Relaxed crystal structures

Na2ThCl6 (P42/mnm), relaxed in r2SCAN+rVV10:
{"group": "P4_2/mnm", "cell": {"a": 6.443, "c": 12.366}, "sites": [["Na", "4e", 0, 0, 0.3343], ["Th", "2a", 0, 0, 0], ["Cl", "4f", 0.2956, 0.2956, 0], ["Cl", "8j", 0.3023, 0.3023, 0.3382]]}

CaHg2Cl6 (P42/mnm), relaxed in r2SCAN+rVV10:
{"group": "P4_2/mnm", "cell": {"a": 6.315, "c": 12.104}, "sites": [["Hg", "4e", 0, 0, 0.3334], ["Ca", "2a", 0, 0, 0], ["Cl", "4f", 0.3056, 0.3056, 0], ["Cl", "8j", 0.3011, 0.3011, 0.3299]]}

Li2ZrCl6 (P42/mnm), relaxed in r2SCAN+rVV10:
{"group": "P4_2/mnm", "cell": {"a": 5.996, "c": 11.072}, "sites": [["Li", "4e", 0, 0, 0.3332], ["Zr", "2a", 0, 0, 0], ["Cl", "4f", 0.2928, 0.2928, 0], ["Cl", "8j", 0.3011, 0.3011, 0.3371]]}

CaSn2Cl6 (P42/mnm), relaxed in r2SCAN+rVV10:
{"group": "P4_2/mnm", "cell": {"a": 6.524, "c": 12.769}, "sites": [["Sn", "4e", 0, 0, 0.3333], ["Ca", "2a", 0, 0, 0], ["Cl", "4f", 0.2951, 0.2951, 0], ["Cl", "8j", 0.306, 0.306, 0.3376]]}

Na2ThI4Cl2 (P42/mnm), relaxed in r2SCAN+rVV10:
{"group": "P4_2/mnm", "cell": {"a": 7.067, "c": 13.541}, "sites": [["Na", "4e", 0, 0, 0.3625], ["Th", "2a", 0, 0, 0], ["Cl", "4f", 0.2728, 0.2728, 0], ["I", "8j", 0.2964, 0.2964, 0.3315]]}

Ag2ZrCl6 (P42/mnm), relaxed in r2SCAN+rVV10:
{"group": "P4_2/mnm", "cell": {"a": 6.219, "c": 11.665}, "sites": [["Ag", "4e", 0, 0, 0.3373], ["Zr", "2a", 0, 0, 0], ["Cl", "4f", 0.2808, 0.2808, 0], ["Cl", "8j", 0.3044, 0.3044, 0.3464]]}

Na2ZrCl6 (P42/mnm), relaxed in r2SCAN+rVV10:
{"group": "P4_2/mnm", "cell": {"a": 6.281, "c": 11.853}, "sites": [["Na", "4e", 0, 0, 0.3347], ["Zr", "2a", 0, 0, 0], ["Cl", "4f", 0.2791, 0.2791, 0], ["Cl", "8j", 0.3078, 0.3078, 0.3489]]}

Na2ThBr4Cl2 (P42/mnm), relaxed in r2SCAN+rVV10:
{"group": "P4_2/mnm", "cell": {"a": 6.702, "c": 12.705}, "sites": [["Na", "4e", 0, 0, 0.346], ["Th", "2a", 0, 0, 0], ["Cl", "4f", 0.2858, 0.2858, 0], ["Br", "8j", 0.2992, 0.2992, 0.3344]]}

Au2ThBr4Cl2 (P42/mnm), relaxed in r2SCAN+rVV10:
{"group": "P4_2/mnm", "cell": {"a": 6.089, "c": 14.902}, "sites": [["Au", "4e", 0, 0, 0.3406], ["Th", "2a", 0, 0, 0], ["Cl", "4f", 0.2987, 0.2987, 0], ["Br", "8j", 0.2893, 0.2893, 0.3436]]}

Na2ThBr4Cl2 (P42/mnm), relaxed in r2SCAN:
{"group": "P4_2/mnm", "cell": {"a": 6.77, "c": 12.859}, "sites": [["Na", "4e", 0, 0, 0.3457], ["Th", "2a", 0, 0, 0], ["Cl", "4f", 0.2836, 0.2836, 0], ["Br", "8j", 0.3004, 0.3004, 0.3363]]}
